Relaxed structures from a DFT study of these cases:
- tetrakis(dimethylamido)hafnium adsorbed on a full inhibitor layer of acetylacetone (enol) (bound by Hacac → C5H7O2* + ½ H2; 2.7 per nm²) on bare Co(0001)
- the reaction Hf(NMe2)4 → C8H23HfN4* + H* (by C-H scission; Hf(NMe2)4 = tetrakis(dimethylamido)hafnium) at a full inhibitor layer of acetylacetone (enol) (bound by Hacac → C5H7O2* + ½ H2; 2.7 per nm²) on bare Co(0001)
- the reaction [C5H7O2]* + Hf(NMe2)4 → NMe2* + [C5H7O2]Hf(NMe2)3* (Hf(NMe2)4 = tetrakis(dimethylamido)hafnium) at a full inhibitor layer of acetylacetone (enol) (bound by Hacac → C5H7O2* + ½ H2; 2.7 per nm²) on bare Co(0001)
- the reaction Hf(NMe2)4 → Hf(NMe2)3* + NMe2* (Hf(NMe2)4 = tetrakis(dimethylamido)hafnium) at a full inhibitor layer of acetylacetone (enol) (bound by Hacac → C5H7O2* + ½ H2; 2.7 per nm²) on bare Co(0001)
- tetrakis(dimethylamido)hafnium adsorbed on a full inhibitor layer of acetylacetone (enol) (bound by Hacac → C5H7O2* + ½ H2; 2.7 per nm²), less one molecule per cell, on bare Co(0001)
- the reaction Hf(NMe2)4 → Hf(NMe2)3* + NMe2* (Hf(NMe2)4 = tetrakis(dimethylamido)hafnium) at a full inhibitor layer of acetylacetone (enol) (bound by Hacac → C5H7O2* + ½ H2; 2.7 per nm²), less one molecule per cell, on bare Co(0001)
- the reaction Hf(NMe2)4 → C8H23HfN4* + H* (by C-H scission; Hf(NMe2)4 = tetrakis(dimethylamido)hafnium) at a full inhibitor layer of acetylacetone (enol) (bound by Hacac → C5H7O2* + ½ H2; 2.7 per nm²), less one molecule per cell, on bare Co(0001)
- the reaction [C5H7O2]* + Hf(NMe2)4 → NMe2* + [C5H7O2]Hf(NMe2)3* (Hf(NMe2)4 = tetrakis(dimethylamido)hafnium) at a full inhibitor layer of acetylacetone (enol) (bound by Hacac → C5H7O2* + ½ H2; 2.7 per nm²), less one molecule per cell, on bare Co(0001)

They can include metastable forms and reference structures, such as a clean host or a free molecule. Learned potentials proposed many of the starting structures, and made any amorphous part.

A slab (C15Co112H21O6, net moment 200.4 μB), relaxed in r2SCAN+rVV10 with the first 56 atoms held:
154
Lattice="13.0347 0 0 -6.5174 11.2884 0 0 0 25" pbc="T T F"
Co 3.724 0.537 6
Co 10.242 0.537 6
Co -0.466 1.344 6
Co 6.052 1.344 6
Co 1.862 2.15 6
Co 8.38 2.15 6
Co 4.19 2.957 6
Co 10.707 2.957 6
Co 0 3.763 6
Co 6.517 3.763 6
Co 2.328 4.569 6
Co 8.845 4.569 6
Co -1.862 5.375 6
Co 4.655 5.375 6
Co 0.465 6.182 6
Co 6.983 6.182 6
Co -3.724 6.988 6
Co 2.793 6.988 6
Co -1.397 7.794 6
Co 5.121 7.794 6
Co 0.931 8.601 6
Co 7.448 8.601 6
Co -3.259 9.407 6
Co 3.259 9.407 6
Co -0.931 10.213 6
Co 5.586 10.213 6
Co -5.121 11.02 6
Co 1.397 11.02 6
Co 5.121 0.269 8.001
Co 11.638 0.269 8.001
Co 0.931 1.075 8.001
Co 7.448 1.075 8.001
Co 3.259 1.881 8.001
Co 9.776 1.881 8.001
Co -0.931 2.688 8.001
Co 5.586 2.688 8.001
Co 1.397 3.494 8.001
Co 7.914 3.494 8.001
Co 3.724 4.3 8.001
Co 10.242 4.3 8.001
Co -0.465 5.107 8.001
Co 6.052 5.107 8.001
Co 1.862 5.913 8.001
Co 8.38 5.913 8.001
Co -2.328 6.719 8.001
Co 4.19 6.719 8.001
Co 0 7.526 8.001
Co 6.517 7.526 8.001
Co -4.19 8.332 8.001
Co 2.328 8.332 8.001
Co -1.862 9.138 8.001
Co 4.655 9.138 8.001
Co 0.466 9.945 8.001
Co 6.983 9.945 8.001
Co -3.724 10.751 8.001
Co 2.793 10.751 8.001
Co 10.264 0.539 10.042
Co -0.466 1.348 10.03
Co 8.395 2.153 10.033
Co 10.711 2.969 10.034
Co 6.514 3.749 10.048
Co 0.009 3.783 10.034
Co 8.855 4.581 10.031
Co -3.712 6.997 10.026
Co -3.259 9.424 10.027
Co -0.92 10.232 10.045
Co -5.112 11.02 10.046
Co 1.401 11.012 10.028
Co 3.753 0.556 10.125
Co 6.05 1.356 10.063
Co 1.897 2.152 10.057
Co 4.196 2.949 10.111
Co 2.346 4.584 10.06
Co -1.832 5.378 10.055
Co 4.658 5.384 10.053
Co 6.986 6.219 10.06
Co 2.805 6.996 10.082
Co -1.364 7.788 10.051
Co 5.137 7.818 10.119
Co 0.938 8.587 10.102
Co 7.433 8.605 10.074
Co 3.273 9.387 10.087
Co 5.603 10.215 10.128
Co 0.5 6.189 10.153
Co 0.89 1.108 11.92
Co 7.501 1.084 11.946
Co -0.938 2.708 11.931
Co 1.372 3.507 11.927
Co 7.948 3.504 11.948
Co 6.121 5.096 11.922
Co -2.384 6.714 11.934
Co -4.16 8.336 11.944
Co -1.888 9.136 11.903
Co 2.779 10.784 11.917
Co 11.595 0.331 12.043
Co 9.781 1.908 11.953
Co 3.773 4.315 12.012
Co 10.242 4.3 11.961
Co 8.398 5.897 11.962
Co 4.243 6.678 12.016
Co 0.486 9.969 11.992
Co -3.735 10.751 12.008
Co 5.218 0.213 12.076
Co 5.673 2.66 12.077
Co -0.513 5.086 12.071
Co 1.958 5.859 12.106
Co 6.602 7.524 12.136
Co 2.348 8.301 12.079
Co 7.073 9.996 12.07
Co 3.171 1.892 12.175
Co -0.131 7.512 12.161
Co 4.586 9.195 12.158
O 4.158 3.041 13.602
O 5.058 7.808 13.604
O 0.728 8.731 13.555
O 3.311 0.424 13.655
O -0.045 6.109 13.698
O 5.163 10.513 13.669
C 4.573 0.11 14.014
C 1.236 5.847 14.024
C 7.052 9.064 14.033
C 6.464 10.381 14.001
C 5.565 1.144 14.06
C 5.333 2.567 14.055
C 2.199 6.923 14.076
C 6.295 7.836 14.121
C 1.904 8.332 14.073
H 6.511 0.851 14.51
H 0.23 1.157 14.506
H 0.886 3.793 14.534
H 6.236 4.425 14.541
H -5.009 9.014 14.514
H -2.331 9.33 14.459
H 3.138 6.668 14.553
H 2.484 10.296 14.69
C 0.48 0.167 14.902
C 1.447 4.653 14.914
C -1.802 10.188 14.889
H 1.558 0.096 15.025
C 6.125 3.435 14.974
H 2.501 4.384 14.982
H -0.759 9.913 15.029
H 7.121 3.023 15.134
C 2.541 9.266 15.051
H 5.863 6.09 15.245
H 7.595 6.494 15.197
H 3.587 9.013 15.213
C 6.584 6.901 15.252
H -0.009 0.069 15.879
H 5.614 3.521 15.942
H 1.066 4.884 15.916
H -2.25 10.407 15.867
H 2.006 9.2 16.007
H 6.483 7.44 16.201

A slab (C15Co112H21O6, net moment 200.9 μB), relaxed in r2SCAN+rVV10 with the first 56 atoms held:
154
Lattice="13.0347 0 0 -6.5174 11.2884 0 0 0 25" pbc="T T F"
Co 3.724 0.537 6
Co 10.242 0.537 6
Co -0.466 1.344 6
Co 6.052 1.344 6
Co 1.862 2.15 6
Co 8.38 2.15 6
Co 4.19 2.957 6
Co 10.707 2.957 6
Co 0 3.763 6
Co 6.517 3.763 6
Co 2.328 4.569 6
Co 8.845 4.569 6
Co -1.862 5.375 6
Co 4.655 5.375 6
Co 0.465 6.182 6
Co 6.983 6.182 6
Co -3.724 6.988 6
Co 2.793 6.988 6
Co -1.397 7.794 6
Co 5.121 7.794 6
Co 0.931 8.601 6
Co 7.448 8.601 6
Co -3.259 9.407 6
Co 3.259 9.407 6
Co -0.931 10.213 6
Co 5.586 10.213 6
Co -5.121 11.02 6
Co 1.397 11.02 6
Co 5.121 0.269 8.001
Co 11.638 0.269 8.001
Co 0.931 1.075 8.001
Co 7.448 1.075 8.001
Co 3.259 1.881 8.001
Co 9.776 1.881 8.001
Co -0.931 2.688 8.001
Co 5.586 2.688 8.001
Co 1.397 3.494 8.001
Co 7.914 3.494 8.001
Co 3.724 4.3 8.001
Co 10.242 4.3 8.001
Co -0.465 5.107 8.001
Co 6.052 5.107 8.001
Co 1.862 5.913 8.001
Co 8.38 5.913 8.001
Co -2.328 6.719 8.001
Co 4.19 6.719 8.001
Co 0 7.526 8.001
Co 6.517 7.526 8.001
Co -4.19 8.332 8.001
Co 2.328 8.332 8.001
Co -1.862 9.138 8.001
Co 4.655 9.138 8.001
Co 0.466 9.945 8.001
Co 6.983 9.945 8.001
Co -3.724 10.751 8.001
Co 2.793 10.751 8.001
Co 10.272 0.538 10.049
Co 3.751 0.551 10.042
Co -0.464 1.343 10.05
Co 8.395 2.147 10.043
Co 1.876 2.161 10.028
Co 10.716 2.967 10.035
Co 0.01 3.785 10.039
Co 8.856 4.58 10.024
Co -1.836 5.382 10.049
Co 4.651 5.392 10.047
Co 6.99 6.211 10.04
Co -3.712 7.004 10.033
Co -3.252 9.415 10.025
Co -5.127 11.018 10.049
Co 6.062 1.364 10.114
Co 4.225 2.963 10.111
Co 6.516 3.738 10.062
Co 2.347 4.582 10.056
Co 0.493 6.199 10.149
Co 2.794 7 10.094
Co -1.365 7.801 10.057
Co 5.135 7.816 10.106
Co 0.931 8.602 10.097
Co 7.444 8.618 10.067
Co 3.271 9.388 10.089
Co -0.917 10.235 10.065
Co 5.598 10.209 10.137
Co 1.397 11.027 10.052
Co 0.942 1.099 11.943
Co -0.925 2.702 11.937
Co 1.391 3.497 11.939
Co 7.952 3.511 11.946
Co 6.115 5.101 11.899
Co 8.407 5.892 11.946
Co -2.377 6.723 11.931
Co -1.9 9.163 11.934
Co -3.696 10.784 11.935
Co 2.792 10.783 11.925
Co 5.106 0.253 12.04
Co 7.505 1.083 12.027
Co 3.223 1.863 11.958
Co 9.785 1.9 11.958
Co 3.753 4.29 12.014
Co 10.247 4.29 11.954
Co 4.226 6.67 12.007
Co -4.148 8.348 11.975
Co 0.477 9.971 12.008
Co 11.628 0.33 12.065
Co -0.523 5.096 12.052
Co 1.93 5.848 12.1
Co 6.615 7.512 12.061
Co 2.338 8.308 12.071
Co 7.087 9.98 12.088
Co -0.135 7.528 12.163
Co 4.597 9.16 12.158
Co 5.599 2.751 12.251
O 6.17 1.303 13.565
O 5.061 7.671 13.602
O 0.807 8.699 13.57
O 5.356 10.401 13.644
O -0.189 6.145 13.698
O 4.61 3.583 13.914
C 1.069 5.778 14.003
C 6.337 7.6 14.027
C 7.126 8.812 14.028
C 6.627 10.167 14.033
C 2.115 6.763 14.074
C 1.945 8.195 14.078
H 0.384 3.833 14.549
H 3.036 6.434 14.536
H -4.92 8.696 14.467
H 0.528 0.912 14.554
H 6.264 5.537 14.588
H 2.132 4.049 14.745
H 2.835 10.048 14.696
C 6.179 1.28 14.868
C 1.164 4.535 14.851
C 6.7 6.472 14.943
C -5.788 11.194 14.933
H 7.782 6.35 14.996
H 0.184 10.522 15.046
H -4.709 11.053 15.007
C 4.811 3.339 15.146
C 2.693 9.032 15.066
H 8.027 0.363 15.242
H 3.673 8.601 15.261
C 6.975 0.194 15.489
C 5.539 2.235 15.63
H 3.969 5.227 15.727
H 1.005 4.795 15.906
H -6.229 11.112 15.934
H 6.32 6.68 15.952
H 2.127 9.071 16.005
C 4.266 4.285 16.178
H 6.857 0.163 16.571
H 5.631 2.145 16.704
H 3.397 3.846 16.675
H 5.019 4.471 16.945

A slab (C23Co112H45HfN4O6, net moment 200.4 μB), relaxed in r2SCAN+rVV10 with the first 56 atoms held:
191
Lattice="13.0347 0 0 -6.5174 11.2884 0 0 0 27.5" pbc="T T F"
Co 3.724 0.537 6
Co 10.242 0.537 6
Co -0.466 1.344 6
Co 6.052 1.344 6
Co 1.862 2.15 6
Co 8.38 2.15 6
Co 4.19 2.957 6
Co 10.707 2.957 6
Co 0 3.763 6
Co 6.517 3.763 6
Co 2.328 4.569 6
Co 8.845 4.569 6
Co -1.862 5.375 6
Co 4.655 5.375 6
Co 0.465 6.182 6
Co 6.983 6.182 6
Co -3.724 6.988 6
Co 2.793 6.988 6
Co -1.397 7.794 6
Co 5.121 7.794 6
Co 0.931 8.601 6
Co 7.448 8.601 6
Co -3.259 9.407 6
Co 3.259 9.407 6
Co -0.931 10.213 6
Co 5.586 10.213 6
Co -5.121 11.02 6
Co 1.397 11.02 6
Co 5.121 0.269 8.001
Co 11.638 0.269 8.001
Co 0.931 1.075 8.001
Co 7.448 1.075 8.001
Co 3.259 1.881 8.001
Co 9.776 1.881 8.001
Co -0.931 2.688 8.001
Co 5.586 2.688 8.001
Co 1.397 3.494 8.001
Co 7.914 3.494 8.001
Co 3.724 4.3 8.001
Co 10.242 4.3 8.001
Co -0.465 5.107 8.001
Co 6.052 5.107 8.001
Co 1.862 5.913 8.001
Co 8.38 5.913 8.001
Co -2.328 6.719 8.001
Co 4.19 6.719 8.001
Co 0 7.526 8.001
Co 6.517 7.526 8.001
Co -4.19 8.332 8.001
Co 2.328 8.332 8.001
Co -1.862 9.138 8.001
Co 4.655 9.138 8.001
Co 0.466 9.945 8.001
Co 6.983 9.945 8.001
Co -3.724 10.751 8.001
Co 2.793 10.751 8.001
Co 10.258 0.531 10.024
Co -0.468 1.342 10.015
Co 6.044 1.354 10.048
Co 8.378 2.17 10.049
Co 10.711 2.977 10.044
Co 0.011 3.775 10.026
Co 4.662 5.382 10.047
Co -3.707 6.993 10.017
Co -1.375 7.788 10.033
Co -3.263 9.424 10.025
Co -0.922 10.223 10.045
Co -5.112 11.019 10.041
Co 1.393 11.005 10.022
Co 3.751 0.555 10.113
Co 1.893 2.159 10.051
Co 4.199 2.954 10.093
Co 6.534 3.748 10.062
Co 2.34 4.598 10.086
Co 8.855 4.56 10.1
Co -1.853 5.359 10.057
Co 0.497 6.185 10.122
Co 6.988 6.214 10.056
Co 2.796 6.979 10.092
Co 5.14 7.81 10.116
Co 0.946 8.59 10.084
Co 7.432 8.598 10.083
Co 3.274 9.373 10.08
Co 5.606 10.207 10.122
Co 0.892 1.101 11.906
Co 7.476 1.06 11.92
Co 9.792 1.856 11.902
Co -0.916 2.698 11.917
Co 1.363 3.521 11.938
Co 6.121 5.093 11.92
Co 8.395 5.956 11.942
Co -2.343 6.696 11.934
Co -4.158 8.339 11.942
Co -1.902 9.137 11.902
Co 2.762 10.757 11.902
Co 11.608 0.304 12.017
Co 3.761 4.338 11.991
Co -0.485 5.108 12.011
Co 4.217 6.68 12.006
Co -0.106 7.505 12.04
Co 0.454 9.951 12.004
Co -3.737 10.755 12.01
Co 5.209 0.216 12.062
Co 3.161 1.897 12.136
Co 5.683 2.671 12.062
Co 7.982 3.49 12.149
Co 10.254 4.26 12.105
Co 2.328 8.293 12.081
Co 4.58 9.212 12.149
Co 7.078 9.993 12.076
Co 1.849 5.885 12.199
Co 6.584 7.525 12.167
O 4.131 3.037 13.517
O 3.291 0.474 13.645
O 5.03 7.859 13.582
O 0.576 8.63 13.562
N 9.192 3.776 13.737
O 5.094 10.563 13.693
C 4.565 0.164 13.973
C 5.564 1.196 14.016
H 9.829 1.74 13.988
C 5.297 2.609 14.025
C 7.004 9.124 14.044
C 6.41 10.439 13.977
H 8.577 5.772 14.105
C 2.265 7.018 14.071
C 1.808 8.377 14.055
C 1.449 5.809 14.195
C 6.236 7.907 14.162
H 3.277 6.909 14.443
H 6.501 0.909 14.488
H 0.187 1.219 14.455
H -5.065 9.089 14.544
H -2.398 9.437 14.456
C 9.666 2.667 14.561
H 1.762 3.692 14.571
H 6.089 4.488 14.611
C 9.02 4.914 14.63
O 0.139 5.92 14.641
H 2.21 10.416 14.565
H 3.224 4.673 14.679
C 0.44 0.234 14.861
C 2.158 4.663 14.883
C -1.821 10.268 14.872
H 1.521 0.166 14.97
H 10.62 2.914 15.049
C 5.957 3.491 15.026
C 2.363 9.415 14.979
H -0.785 9.954 14.989
H 9.982 5.232 15.051
H 3.429 9.27 15.145
H 6.933 3.096 15.297
H 5.84 6.15 15.318
H 8.939 2.421 15.353
C 6.392 7.082 15.399
H 8.356 4.663 15.47
H 7.435 6.877 15.631
H -3.4 7.392 15.636
H -1.717 7.883 15.639
H -0.036 0.145 15.846
H -0.328 3.096 15.826
H 5.337 3.555 15.931
H 1.832 9.349 15.938
H -2.239 10.52 15.855
H 2.024 4.724 15.977
H 5.971 7.652 16.238
C -2.54 7.577 16.299
Hf -0.256 5.935 16.625
H 0.972 2.416 16.806
C 0.001 2.932 16.858
H -2.785 8.437 16.94
N -2.156 6.414 17.062
H -0.717 2.244 17.328
H 2.63 6.235 17.299
H 8.935 5.683 17.434
H 2.852 7.982 17.441
N 0.094 4.185 17.577
N 0.846 7.313 17.636
C 2.273 7.128 17.821
C -3.174 5.944 17.966
H 0.881 9.394 18.024
H -0.7 8.613 18.206
C 0.372 8.476 18.356
H -2.825 5.057 18.496
H -3.433 6.712 18.71
H 1.58 3.536 18.935
C 0.584 4.005 18.926
H 2.525 7.008 18.886
H 0.657 4.966 19.439
H 0.554 8.383 19.437
H -0.083 3.357 19.513

A slab (C23Co112H45HfN4O6, net moment 200.3 μB), relaxed in r2SCAN+rVV10 with the first 56 atoms held:
191
Lattice="13.0347 0 0 -6.5174 11.2884 0 0 0 27.5" pbc="T T F"
Co 3.724 0.537 6
Co 10.242 0.537 6
Co -0.466 1.344 6
Co 6.052 1.344 6
Co 1.862 2.15 6
Co 8.38 2.15 6
Co 4.19 2.957 6
Co 10.707 2.957 6
Co 0 3.763 6
Co 6.517 3.763 6
Co 2.328 4.569 6
Co 8.845 4.569 6
Co -1.862 5.375 6
Co 4.655 5.375 6
Co 0.465 6.182 6
Co 6.983 6.182 6
Co -3.724 6.988 6
Co 2.793 6.988 6
Co -1.397 7.794 6
Co 5.121 7.794 6
Co 0.931 8.601 6
Co 7.448 8.601 6
Co -3.259 9.407 6
Co 3.259 9.407 6
Co -0.931 10.213 6
Co 5.586 10.213 6
Co -5.121 11.02 6
Co 1.397 11.02 6
Co 5.121 0.269 8.001
Co 11.638 0.269 8.001
Co 0.931 1.075 8.001
Co 7.448 1.075 8.001
Co 3.259 1.881 8.001
Co 9.776 1.881 8.001
Co -0.931 2.688 8.001
Co 5.586 2.688 8.001
Co 1.397 3.494 8.001
Co 7.914 3.494 8.001
Co 3.724 4.3 8.001
Co 10.242 4.3 8.001
Co -0.465 5.107 8.001
Co 6.052 5.107 8.001
Co 1.862 5.913 8.001
Co 8.38 5.913 8.001
Co -2.328 6.719 8.001
Co 4.19 6.719 8.001
Co 0 7.526 8.001
Co 6.517 7.526 8.001
Co -4.19 8.332 8.001
Co 2.328 8.332 8.001
Co -1.862 9.138 8.001
Co 4.655 9.138 8.001
Co 0.466 9.945 8.001
Co 6.983 9.945 8.001
Co -3.724 10.751 8.001
Co 2.793 10.751 8.001
Co 10.255 0.534 10.021
Co -0.467 1.34 10.01
Co 1.894 2.159 10.049
Co 8.375 2.173 10.05
Co 10.711 2.977 10.042
Co 0.011 3.774 10.021
Co 4.665 5.383 10.049
Co 6.99 6.21 10.048
Co -3.706 6.992 10.015
Co -1.372 7.788 10.037
Co -3.259 9.423 10.022
Co -0.921 10.221 10.043
Co -5.11 11.017 10.044
Co 1.392 11.007 10.024
Co 3.751 0.552 10.114
Co 6.041 1.357 10.051
Co 4.201 2.957 10.099
Co 6.533 3.747 10.067
Co 2.339 4.6 10.088
Co 8.855 4.558 10.103
Co -1.855 5.36 10.054
Co 0.499 6.187 10.121
Co 2.796 6.978 10.089
Co 5.133 7.81 10.103
Co 0.948 8.59 10.086
Co 7.434 8.603 10.089
Co 3.276 9.374 10.083
Co 5.606 10.204 10.123
Co 0.888 1.102 11.901
Co 7.472 1.063 11.919
Co 9.787 1.858 11.898
Co -0.916 2.699 11.91
Co 1.359 3.525 11.936
Co 6.12 5.089 11.922
Co 8.392 5.957 11.938
Co -2.339 6.692 11.938
Co -4.155 8.333 11.94
Co -1.901 9.137 11.903
Co 2.763 10.757 11.9
Co 11.603 0.302 12
Co 3.754 4.342 11.997
Co -0.482 5.109 11.997
Co 4.227 6.688 12.002
Co -0.101 7.506 12.05
Co 0.455 9.95 12.005
Co -3.734 10.755 12.013
Co 5.209 0.213 12.06
Co 3.149 1.886 12.134
Co 5.679 2.675 12.088
Co 10.257 4.254 12.106
Co 6.579 7.525 12.127
Co 2.342 8.296 12.08
Co 7.078 9.992 12.084
Co 7.977 3.498 12.164
Co 1.847 5.894 12.213
Co 4.597 9.215 12.162
O 4.086 3.02 13.508
O 5.14 7.87 13.596
O 0.572 8.645 13.569
O 3.252 0.464 13.664
N 9.215 3.75 13.74
O 5.019 10.611 13.71
C 4.537 0.155 13.958
C 5.538 1.194 13.993
H 9.802 1.691 13.96
C 5.244 2.603 14.045
C 2.312 7.076 14.05
C 1.818 8.426 14.041
C 6.323 10.554 14.03
H 8.714 5.769 14.128
C 6.36 8.009 14.135
C 6.996 9.304 14.121
C 1.51 5.862 14.232
H -0.008 1.373 14.402
H 3.331 6.991 14.413
H 6.47 0.914 14.48
C 9.652 2.612 14.548
H -2.397 9.423 14.464
H 1.847 3.759 14.646
H -5.065 9.336 14.602
H 2.189 10.471 14.556
H 3.308 4.748 14.672
C 9.074 4.876 14.652
O 0.226 5.981 14.723
C 0.313 0.423 14.842
H 1.399 0.417 14.926
H 5.685 4.498 14.868
C 2.252 4.737 14.918
C -1.828 10.267 14.865
H 6.509 6.054 14.994
C 2.35 9.471 14.97
H -0.787 9.968 14.976
H 10.603 2.827 15.055
C 5.813 3.45 15.127
H 10.038 5.126 15.119
H 3.415 9.34 15.15
H 8.904 2.368 15.321
H 6.869 3.235 15.275
C 6.672 7.089 15.269
H 8.363 4.649 15.46
H 7.7 7.207 15.607
H -3.229 7.383 15.583
H -1.575 7.933 15.742
H -0.13 0.35 15.843
H -2.242 10.524 15.85
H -0.347 3.229 15.928
H 1.807 9.396 15.922
H 2.159 4.828 16.014
H 5.278 3.256 16.066
H 6.009 7.34 16.108
C -2.441 7.584 16.324
Hf -0.161 6.003 16.706
H 1.001 2.491 16.793
C 0.053 3.034 16.93
H -2.767 8.425 16.954
N -2.083 6.422 17.101
H 2.715 6.419 17.288
H -0.649 2.358 17.44
H 9.001 5.666 17.38
H 2.875 8.167 17.484
N 0.241 4.269 17.662
N 0.902 7.414 17.709
C 2.34 7.279 17.851
C -3.135 5.933 17.954
H 0.862 9.498 18.083
H -0.676 8.649 18.333
C 0.407 8.561 18.44
H -2.799 5.046 18.492
H -3.435 6.692 18.691
H 1.825 3.561 18.871
H 2.626 7.135 18.904
C 0.842 4.051 18.958
H 0.98 5 19.479
H 0.635 8.483 19.514
H 0.214 3.406 19.589

A slab (C23Co112H45HfN4O6, net moment 200.4 μB), relaxed in r2SCAN+rVV10 with the first 56 atoms held:
191
Lattice="13.0347 0 0 -6.5174 11.2884 0 0 0 27.5" pbc="T T F"
Co 3.724 0.537 6
Co 10.242 0.537 6
Co -0.466 1.344 6
Co 6.052 1.344 6
Co 1.862 2.15 6
Co 8.38 2.15 6
Co 4.19 2.957 6
Co 10.707 2.957 6
Co 0 3.763 6
Co 6.517 3.763 6
Co 2.328 4.569 6
Co 8.845 4.569 6
Co -1.862 5.375 6
Co 4.655 5.375 6
Co 0.465 6.182 6
Co 6.983 6.182 6
Co -3.724 6.988 6
Co 2.793 6.988 6
Co -1.397 7.794 6
Co 5.121 7.794 6
Co 0.931 8.601 6
Co 7.448 8.601 6
Co -3.259 9.407 6
Co 3.259 9.407 6
Co -0.931 10.213 6
Co 5.586 10.213 6
Co -5.121 11.02 6
Co 1.397 11.02 6
Co 5.121 0.269 8.001
Co 11.638 0.269 8.001
Co 0.931 1.075 8.001
Co 7.448 1.075 8.001
Co 3.259 1.881 8.001
Co 9.776 1.881 8.001
Co -0.931 2.688 8.001
Co 5.586 2.688 8.001
Co 1.397 3.494 8.001
Co 7.914 3.494 8.001
Co 3.724 4.3 8.001
Co 10.242 4.3 8.001
Co -0.465 5.107 8.001
Co 6.052 5.107 8.001
Co 1.862 5.913 8.001
Co 8.38 5.913 8.001
Co -2.328 6.719 8.001
Co 4.19 6.719 8.001
Co 0 7.526 8.001
Co 6.517 7.526 8.001
Co -4.19 8.332 8.001
Co 2.328 8.332 8.001
Co -1.862 9.138 8.001
Co 4.655 9.138 8.001
Co 0.466 9.945 8.001
Co 6.983 9.945 8.001
Co -3.724 10.751 8.001
Co 2.793 10.751 8.001
Co 10.261 0.535 10.031
Co -0.488 1.368 10.044
Co 6.044 1.354 10.033
Co 1.895 2.148 10.039
Co 8.388 2.148 10.013
Co -0.01 3.763 10.043
Co 6.518 3.75 10.028
Co 4.656 5.377 10.047
Co 6.991 6.206 10.049
Co -3.718 7.002 10.022
Co -3.26 9.424 10.023
Co -0.918 10.23 10.048
Co -5.12 11.019 10.046
Co 1.395 11.002 10.027
Co 3.746 0.548 10.112
Co 4.21 2.945 10.135
Co 10.7 2.985 10.104
Co 2.345 4.581 10.057
Co 8.866 4.579 10.05
Co -1.864 5.364 10.077
Co 0.491 6.191 10.114
Co 2.8 6.992 10.071
Co -1.371 7.782 10.053
Co 5.124 7.812 10.092
Co 0.941 8.585 10.111
Co 7.431 8.609 10.069
Co 3.279 9.38 10.087
Co 5.6 10.208 10.126
Co 0.868 1.102 11.903
Co 7.477 1.08 11.915
Co 9.734 1.869 11.941
Co 1.358 3.502 11.899
Co 7.944 3.503 11.921
Co 6.104 5.068 11.908
Co -4.169 8.347 11.934
Co -1.889 9.147 11.899
Co 2.778 10.754 11.908
Co 11.593 0.291 12.022
Co 3.732 4.297 12.04
Co -0.485 5.106 11.985
Co 8.391 5.89 11.977
Co -2.391 6.728 11.959
Co 4.255 6.665 12.005
Co 6.588 7.513 12.047
Co 0.467 9.98 12.013
Co -3.725 10.747 12.009
Co 5.205 0.262 12.064
Co 3.127 1.893 12.147
Co -0.977 2.711 12.061
Co 5.697 2.677 12.108
Co 1.954 5.881 12.083
Co -0.129 7.538 12.147
Co 2.372 8.307 12.085
Co 7.082 9.99 12.079
Co 10.255 4.282 12.229
Co 4.624 9.174 12.18
H 9.731 5.717 13.047
O 3.323 0.441 13.638
O 3.775 3.104 13.644
O 0.081 6.106 13.619
O 5.231 7.735 13.624
O 0.673 8.759 13.585
O 5.15 10.509 13.709
H -1.013 2.791 13.914
C 4.616 0.269 13.987
C 5.491 1.423 13.973
H 9.071 1.841 14.048
C 5.039 2.802 14.008
C -1.828 3.586 14.012
C 1.355 5.899 14.017
C 2.26 7.022 14.056
C 6.5 7.85 14.051
C 1.892 8.417 14.051
C 7.109 9.156 14.099
C 6.45 10.416 14.053
H -1.297 4.499 14.299
H 0.158 1.213 14.54
H 6.449 1.26 14.462
H 1.188 3.809 14.511
H 6.909 5.801 14.527
H 3.216 6.818 14.527
H -4.935 9.175 14.544
H -2.057 9.504 14.539
H 2.403 10.399 14.661
C 0.46 0.234 14.919
H 10.474 1.115 14.863
H 5.294 4.724 14.867
C -1.636 10.431 14.933
H 1.546 0.207 14.99
C 9.725 1.915 14.955
C 1.551 4.744 14.951
C 7.044 6.789 14.958
C 2.513 9.372 15.02
N 10.316 3.219 15.052
H 6.699 3.646 15.072
C 5.61 3.699 15.058
H -1.615 6.505 15.12
H 8.112 6.932 15.123
H -0.57 10.28 15.092
H 2.599 4.608 15.208
H -2.908 7.695 15.187
H 3.573 9.165 15.158
H 9.092 1.709 15.824
C -2.202 7.121 15.808
H 0.032 0.111 15.922
H 0.964 4.932 15.858
H 6.531 6.832 15.929
H -2.122 10.645 15.895
H 5.23 3.397 16.043
H 2 9.284 15.987
H -1.509 7.843 16.268
Hf 10.439 4.313 16.83
N -2.882 6.324 16.806
H -0.846 2.018 16.928
H 0.784 2.7 16.992
H 7.688 4.408 16.961
H -4.355 7.783 17.235
C -0.187 2.67 17.511
H 7.224 2.83 17.612
N -0.772 3.989 17.649
C -3.613 7.147 17.743
C 7.772 3.757 17.842
H 1.061 4.965 18.065
N 9.161 3.509 18.166
H -2.939 7.821 18.294
H -0.025 2.193 18.49
C 0.039 4.866 18.463
H -0.404 5.863 18.507
H 8.894 6.528 18.473
H 7.241 4.264 18.663
H 8.856 1.719 19.245
C 9.327 2.707 19.353
H 0.133 4.487 19.492
H 10.388 2.557 19.56
H 8.873 3.188 20.232
